Relaxed point defects in Al2SiBeN4 (I-4)

Each is one defect in a periodic cell, named by the atoms that it adds and removes. Nearby atoms may have rearranged, and its site needn't be the most stable one. Unless it was free, the lattice is the bulk crystal's, which may come from another functional.

One interstitial Co atom (Al24Be12CoN48Si12, charge +3), loosely relaxed in r2SCAN:
97
Lattice="-6.3374 -6.3374 -4.1934 6.3374 -6.3374 -4.1934 4.225 -4.225 8.3869" pbc="T T T"
N 1.14 -11.607 -7.354
Al -0.01 -10.573 -6.29
N -3.215 -9.433 -5.214
N 1.039 -9.418 -5.241
N 1.123 -13.542 -5.141
Si 4.086 -8.313 -4.343
Al 2.086 -10.58 -4.216
Si -0.007 -8.46 -4.205
Al -2.12 -6.349 -4.198
Si -0.003 -12.63 -4.14
N -0.965 -9.485 -3.159
N 3.278 -9.445 -3.206
N 5.195 -7.513 -3.179
N -3.294 -7.432 -3.153
N 0.979 -7.437 -3.182
N 3.292 -5.302 -3.178
N 3.292 -13.676 -3.13
N 0.969 -11.608 -3.124
Co 5.249 -9.58 -3.101
N -0.969 -5.265 -3.146
Al 2.085 -12.689 -2.08
Be -0.002 -10.548 -2.08
Al -2.115 -8.457 -2.103
Al 2.097 -8.431 -2.071
Be 0.007 -6.384 -2.146
Be -4.201 -6.301 -2.097
Al -2.142 -4.249 -2.115
Al 2.171 -4.235 -2.148
Al 6.507 -8.273 -1.961
Be 4.194 -6.335 -2.046
Be 4.111 -10.739 -1.908
N 5.322 -9.566 -1.098
N 1.174 -5.467 -1.142
N 3.152 -15.758 -1.045
N 3.11 -11.567 -0.986
N -1.08 -11.527 -1.032
N 1.082 -9.591 -1.029
N -1.077 -7.288 -1.035
N 3.18 -7.327 -1.034
N -3.145 -5.358 -1.032
N 5.3 -5.383 -1.027
N -1.115 -3.102 -0.949
Al 0.16 -4.38 -0.209
Al 4.22 -12.707 0.03
Si -2.108 -10.563 -0.001
Si 2.086 -10.554 0.032
Si 6.367 -10.578 -0.004
Al -4.173 -8.428 0.037
Al -0.006 -8.449 0
Al 4.222 -8.438 0.026
Si 2.153 -6.374 0.002
Si -2.128 -6.334 -0.024
Al 4.221 -4.221 0.013
Si 2.098 -2.098 -0.033
N 3.066 -13.767 1.045
N 1.137 -11.601 1.046
N 5.355 -11.575 1.003
N -1.153 -9.519 1.031
N 3.082 -9.526 1.031
N 7.291 -9.492 0.998
N 1.145 -7.366 1.023
N 5.377 -7.367 1.039
N 3.064 -5.3 1.036
N -1.112 -5.239 1.02
N 1.024 -3.156 1.02
Be 6.296 -12.672 2.048
Al 8.451 -10.508 2.046
Be 2.111 -12.667 2.098
Al 4.214 -10.559 2.101
Al 0.004 -10.546 2.087
Be -2.085 -8.44 2.099
Be 2.116 -8.45 2.111
Be 6.323 -8.439 2.105
Al 0.035 -6.352 2.115
Al 4.22 -6.335 2.111
Be 2.116 -4.269 2.136
N 7.341 -11.624 3.062
N 3.184 -11.716 3.157
N 1.034 -9.416 3.164
N 5.24 -9.399 3.154
N -1.031 -7.475 3.16
N 3.181 -7.48 3.164
N 7.406 -7.5 3.168
N 1.046 -5.194 3.159
N 3.177 -3.254 3.16
Al -2.092 -10.551 4.155
Al 6.293 -10.525 4.183
Si 0.002 -8.451 4.192
Si 8.458 -8.459 4.187
Si 4.211 -8.447 4.193
Al 2.12 -6.343 4.202
Al 6.332 -6.335 4.195
N 0.962 -7.407 5.237
N 5.186 -7.424 5.246
N 3.258 -5.262 5.241
Be 4.283 -6.287 6.258
N 5.294 -5.369 7.332

One interstitial Co atom (Al24Be12CoN48Si12, charge +1, atomic moments summing to 1.9 μB), loosely relaxed in r2SCAN:
97
Lattice="-6.3374 -6.3374 -4.1934 6.3374 -6.3374 -4.1934 4.225 -4.225 8.3869" pbc="T T T"
N 1.149 -11.597 -7.351
Al -0.018 -10.574 -6.304
N 1.034 -13.687 -5.287
N 1.015 -9.393 -5.278
N -3.183 -9.427 -5.227
Al 2.171 -10.535 -4.433
Si 0.002 -8.445 -4.199
Si 4.235 -8.432 -4.212
N 1.025 -11.799 -3.318
N 3.3 -13.76 -3.19
N 3.263 -9.446 -3.178
N -3.258 -7.418 -3.177
N 0.96 -7.398 -3.173
N 5.19 -7.413 -3.166
N -0.942 -5.263 -3.179
N -0.974 -9.468 -3.148
N 3.255 -5.276 -3.148
Co 1.869 -10.666 -2.262
Al 2.164 -12.87 -2.082
Be 4.293 -10.571 -2.082
Al 6.332 -8.48 -2.134
Al -2.127 -8.425 -2.095
Al 2.113 -8.329 -2.083
Be -4.222 -6.362 -2.137
Be 0.002 -6.328 -2.103
Be 4.223 -6.335 -2.1
Al -2.068 -4.221 -2.139
Al 2.113 -4.228 -2.095
Be -0.21 -10.404 -1.942
N -3.099 -5.396 -1.109
N 3.148 -15.754 -1.026
N -1.087 -11.516 -1.01
N 3.164 -11.545 -0.97
N 5.3 -9.598 -1.036
N -1.066 -7.297 -1.038
N 3.165 -7.281 -1.008
N 1.081 -5.377 -1.032
N 5.297 -5.382 -1.048
N -1.076 -3.081 -1.039
N 1.065 -9.499 -0.915
Si 6.318 -6.407 -0.075
Al 0.008 -12.672 0.008
Al 4.243 -12.69 0.036
Si 6.342 -10.556 0.003
Al 4.22 -8.459 0.007
Si -2.105 -6.338 -0.014
Si 2.116 -6.321 0.023
Al 0 -4.232 -0.009
Al 4.231 -4.232 0
Si 2.115 -2.123 -0.007
Al 0.005 -0.004 0.001
Si 2.119 -10.549 0.118
Al -0.027 -8.391 0.069
N 3.067 -13.758 1.039
N 5.38 -11.588 1.038
N 7.307 -9.517 1.029
N 5.37 -7.384 1.021
N -1.155 -5.301 1.037
N 3.091 -5.293 1.044
N 1.152 -3.168 1.019
N 1.139 -11.603 1.066
N -1.145 -9.53 1.057
N 3.095 -9.512 1.081
N 1.153 -7.343 1.07
Be 2.112 -12.689 2.115
Be 6.343 -12.649 2.071
Al -0.007 -10.562 2.121
Al 4.242 -10.566 2.117
Al 8.449 -10.553 2.095
Be -2.093 -8.471 2.107
Be 6.33 -8.463 2.089
Be 2.118 -8.427 2.126
Al -0.001 -6.32 2.118
Al 4.237 -6.335 2.092
Be 2.121 -4.227 2.094
N 7.413 -11.701 3.149
N 3.188 -11.713 3.158
N 1.039 -9.41 3.164
N 5.273 -9.409 3.152
N -1.034 -7.481 3.168
N 3.204 -7.467 3.166
N 7.399 -7.52 3.182
N 1.04 -5.178 3.165
N 3.2 -3.262 3.152
Al 2.119 -10.561 4.188
Al 6.34 -10.553 4.179
Si 8.447 -8.473 4.215
Si 0.006 -8.448 4.199
Si 4.241 -8.443 4.185
Al 2.118 -6.327 4.194
Si 4.21 -4.215 4.22
Al 2.111 -2.128 4.161
N 0.973 -7.409 5.229
N 5.198 -7.411 5.228
N 3.257 -5.256 5.24
Be 4.233 -6.332 6.289
N 5.3 -5.378 7.357

One interstitial Co atom (Al24Be12CoN48Si12, charge -1), loosely relaxed in r2SCAN:
97
Lattice="-6.3374 -6.3374 -4.1934 6.3374 -6.3374 -4.1934 4.225 -4.225 8.3869" pbc="T T T"
N 1.158 -11.601 -7.35
Al -0.004 -10.589 -6.279
N 1.031 -13.658 -5.256
N 1.031 -9.409 -5.259
N -3.196 -9.426 -5.233
Al 2.109 -10.562 -4.256
Si 0.009 -8.461 -4.194
Si 4.244 -8.432 -4.216
N 3.269 -13.736 -3.172
N 0.899 -11.701 -3.22
N -0.987 -9.479 -3.176
N 3.319 -9.427 -3.22
N -3.257 -7.417 -3.168
N 0.95 -7.385 -3.18
N 5.209 -7.397 -3.174
N -0.962 -5.254 -3.169
N 3.252 -5.272 -3.164
Al 2.134 -12.738 -2.087
Co 2.109 -10.566 -2.079
Be 4.295 -10.588 -2.083
Be -0.077 -10.54 -2.088
Al 6.33 -8.455 -2.114
Al -2.106 -8.44 -2.097
Al 2.08 -8.391 -2.093
Be -4.223 -6.347 -2.107
Be -0.009 -6.329 -2.101
Be 4.219 -6.34 -2.106
Al -2.098 -4.22 -2.103
Al 2.11 -4.227 -2.11
N -3.145 -5.371 -1.067
N 5.28 -5.392 -1.053
N -1.052 -3.068 -1.062
N 3.152 -15.749 -1.03
N -1.098 -11.535 -1.035
N 5.317 -9.597 -1.033
N -1.1 -7.272 -1.034
N 3.14 -7.284 -1.033
N 1.077 -5.369 -1.04
N 3.274 -11.638 -0.934
N 0.946 -9.49 -0.936
Al 0.024 -12.657 -0.024
Si -2.112 -10.556 0.002
Si 2.108 -10.566 0.028
Si 6.343 -10.559 0.008
Al 4.187 -8.48 -0.026
Al -4.227 -8.446 -0.018
Al -0.05 -8.393 0.047
Si 6.316 -6.368 -0.018
Si -2.135 -6.315 0.008
Si 2.105 -6.332 0.009
Al 0 -4.221 -0.012
Al 4.224 -4.234 -0.011
Si 2.117 -2.116 -0.007
Al 4.271 -12.726 0.057
N 7.312 -9.516 1.029
N 5.344 -7.408 1.015
N -1.129 -5.302 1.026
N 3.079 -5.297 1.036
N 1.147 -3.151 1.026
N 3.079 -13.784 1.059
N 1.144 -11.611 1.06
N 5.403 -11.598 1.059
N -1.168 -9.524 1.06
N 3.072 -9.526 1.062
N 1.142 -7.347 1.064
Be 2.113 -12.685 2.1
Be 6.354 -12.664 2.096
Al 0.003 -10.56 2.093
Al 4.226 -10.57 2.094
Al 8.459 -10.546 2.087
Be -2.112 -8.456 2.106
Be 6.327 -8.455 2.084
Be 2.115 -8.446 2.101
Al -0.006 -6.324 2.116
Al 4.227 -6.35 2.082
Be 2.118 -4.223 2.093
N 7.43 -11.69 3.136
N 5.259 -9.417 3.149
N 3.193 -11.719 3.154
N 1.045 -9.424 3.16
N -1.012 -7.504 3.17
N 3.191 -7.48 3.16
N 7.408 -7.511 3.161
N 1.041 -5.183 3.166
N 3.194 -3.257 3.151
Al -2.099 -10.556 4.188
Al 2.123 -10.57 4.187
Al 6.34 -10.563 4.174
Si 0.019 -8.461 4.197
Si 8.449 -8.458 4.202
Si 4.233 -8.447 4.184
Al 2.119 -6.334 4.193
N 0.978 -7.416 5.227
N 5.203 -7.408 5.209
N 3.26 -5.254 5.226
Be 4.239 -6.335 6.275
N 5.309 -5.37 7.349

One interstitial Co atom (Al24Be12CoN48Si12, atomic moments summing to 1 μB), loosely relaxed in r2SCAN:
97
Lattice="-6.3374 -6.3374 -4.1934 6.3374 -6.3374 -4.1934 4.225 -4.225 8.3869" pbc="T T T"
N 1.151 -11.599 -7.351
Al -0.015 -10.582 -6.294
N 1.03 -13.654 -5.256
N 1.025 -9.406 -5.272
N -3.194 -9.429 -5.227
Al 2.112 -10.562 -4.315
Si 0.008 -8.461 -4.197
Si 4.251 -8.43 -4.228
N 3.275 -13.739 -3.18
N 0.895 -11.695 -3.218
N -0.983 -9.481 -3.171
N 3.327 -9.437 -3.216
N -3.258 -7.419 -3.169
N 0.949 -7.382 -3.187
N 5.201 -7.402 -3.172
N -0.959 -5.259 -3.173
N 3.254 -5.27 -3.161
Co 2.101 -10.562 -2.155
Al 2.132 -12.766 -2.114
Be -0.107 -10.564 -2.129
Be 4.322 -10.566 -2.12
Al 6.331 -8.456 -2.115
Al -2.111 -8.441 -2.099
Al 2.087 -8.359 -2.12
Be -4.224 -6.353 -2.119
Be -0.01 -6.327 -2.104
Be 4.219 -6.339 -2.108
Al -2.091 -4.221 -2.116
Al 2.111 -4.23 -2.102
N -3.136 -5.38 -1.078
N 5.281 -5.387 -1.056
N -1.055 -3.073 -1.062
N 3.149 -15.746 -1.033
N -1.082 -11.529 -1.037
N 5.305 -9.599 -1.037
N -1.084 -7.289 -1.034
N 3.143 -7.295 -1.03
N 1.077 -5.376 -1.039
N 3.186 -11.585 -0.893
N 1.041 -9.537 -0.889
Al 0.008 -12.67 -0.003
Si -2.112 -10.557 0
Si 6.344 -10.556 0.005
Al 4.206 -8.467 -0.006
Al -0.033 -8.41 0.05
Si 6.309 -6.369 -0.031
Si -2.123 -6.324 -0.002
Si 2.109 -6.332 0.01
Al 0.005 -4.223 -0.014
Al 4.218 -4.237 -0.008
Si 2.113 -2.121 -0.003
Al 4.256 -12.708 0.053
Si 2.11 -10.565 0.132
N 3.071 -13.773 1.048
N 5.396 -11.593 1.049
N 7.309 -9.515 1.028
N 5.353 -7.395 1.022
N -1.132 -5.306 1.028
N 3.08 -5.302 1.04
N 1.145 -3.155 1.03
N 1.127 -11.621 1.087
N -1.161 -9.527 1.054
N 3.093 -9.514 1.09
N 1.147 -7.353 1.06
Be 2.11 -12.694 2.115
Be 6.353 -12.66 2.084
Al -0.015 -10.56 2.112
Al 4.243 -10.571 2.112
Al 8.459 -10.546 2.085
Be -2.108 -8.459 2.104
Be 6.331 -8.452 2.087
Be 2.116 -8.436 2.119
Al 0.001 -6.328 2.114
Al 4.226 -6.346 2.091
Be 2.117 -4.226 2.095
N 7.427 -11.694 3.135
N 3.196 -3.259 3.149
N 3.193 -11.719 3.158
N 1.038 -9.419 3.163
N 5.268 -9.411 3.154
N -1.026 -7.49 3.169
N 3.193 -7.477 3.167
N 7.409 -7.499 3.162
N 1.038 -5.184 3.165
Al -2.108 -10.557 4.19
Al 2.119 -10.569 4.187
Al 6.346 -10.555 4.172
Si 0.01 -8.454 4.198
Si 8.445 -8.459 4.201
Si 4.235 -8.446 4.188
Al 2.12 -6.329 4.195
Al 2.109 -2.117 4.168
N 0.975 -7.413 5.226
N 5.2 -7.413 5.221
N 3.264 -5.254 5.226
Be 4.238 -6.335 6.28
N 5.3 -5.373 7.36

One interstitial Co atom (Al24Be12CoN48Si12, charge +2, atomic moments summing to 1 μB), loosely relaxed in r2SCAN:
97
Lattice="-6.3374 -6.3374 -4.1934 6.3374 -6.3374 -4.1934 4.225 -4.225 8.3869" pbc="T T T"
N 1.141 -11.609 -7.355
Al -0.017 -10.576 -6.3
N 1.012 -9.412 -5.258
N 1.119 -13.562 -5.157
N -3.181 -9.428 -5.234
Si 4.068 -8.348 -4.31
Si -0.004 -12.648 -4.157
Al -2.105 -10.566 -4.19
Al 2.057 -10.567 -4.219
Si -0.018 -8.451 -4.212
Si -4.194 -8.44 -4.214
N -0.967 -9.484 -3.16
N 3.162 -9.435 -3.214
N 5.188 -7.503 -3.167
N -3.258 -7.411 -3.154
N 0.947 -7.414 -3.183
N 3.286 -5.299 -3.183
N 3.288 -13.677 -3.126
N 0.953 -11.621 -3.132
Co 5.213 -9.602 -3.075
N -0.969 -5.253 -3.148
Al 2.078 -12.688 -2.086
Be -0.009 -10.552 -2.081
Al -2.104 -8.447 -2.095
Al 2.06 -8.43 -2.086
Be 0 -6.361 -2.136
Be 4.207 -6.36 -2.07
Be -4.192 -6.301 -2.097
Al -2.134 -4.237 -2.103
Al 2.175 -4.232 -2.144
Al 6.535 -8.32 -2.003
Be 4.074 -10.715 -1.924
N 5.328 -9.574 -1.072
N 1.167 -5.444 -1.125
N 3.154 -15.764 -1.041
N 3.096 -11.566 -0.985
N -1.079 -11.533 -1.028
N 1.063 -9.59 -1.02
N -1.074 -7.282 -1.026
N 3.164 -7.334 -1.044
N -3.151 -5.351 -1.025
N 5.302 -5.392 -1.037
N -1.112 -3.098 -0.964
Al 0.188 -4.328 -0.161
Al 4.218 -12.701 0.024
Si -2.102 -10.564 0.006
Si 2.076 -10.552 0.031
Si 6.367 -10.574 -0.006
Al -4.17 -8.431 0.036
Al -0.011 -8.444 0.012
Al 4.223 -8.443 0.007
Si 2.153 -6.372 -0.003
Si -2.125 -6.324 -0.014
N 3.066 -13.766 1.034
N 1.134 -11.6 1.048
N 5.357 -11.577 1.003
N -1.149 -9.523 1.044
N 3.078 -9.523 1.027
N 7.302 -9.499 1.006
N 1.149 -7.364 1.027
N 5.375 -7.376 1.032
N -1.112 -5.259 1.026
N 3.083 -5.311 1.027
N 1.164 -3.153 1.027
Be 2.112 -12.671 2.093
Be 6.292 -12.67 2.051
Al 0.001 -10.554 2.1
Al 4.214 -10.556 2.092
Al 8.453 -10.523 2.058
Be -2.09 -8.443 2.106
Be 2.116 -8.445 2.104
Be 6.325 -8.446 2.098
Al 0.032 -6.343 2.114
Al 4.227 -6.34 2.104
Be 2.139 -4.241 2.109
N 3.18 -11.704 3.147
N 7.342 -11.634 3.074
N 5.24 -9.398 3.15
N 1.037 -9.41 3.16
N -1.029 -7.473 3.161
N 3.186 -7.478 3.163
N 7.403 -7.502 3.164
N 1.056 -5.187 3.157
N 3.196 -3.253 3.169
Al -2.099 -10.572 4.168
Al 2.114 -10.558 4.188
Al 6.29 -10.53 4.183
Si 0.002 -8.452 4.192
Si 8.456 -8.462 4.183
Si 4.215 -8.443 4.195
Al 2.12 -6.341 4.2
Al 6.334 -6.338 4.199
N 0.96 -7.407 5.234
N 5.192 -7.423 5.244
N 3.262 -5.265 5.241
Be 4.265 -6.309 6.283
N 5.309 -5.381 7.349
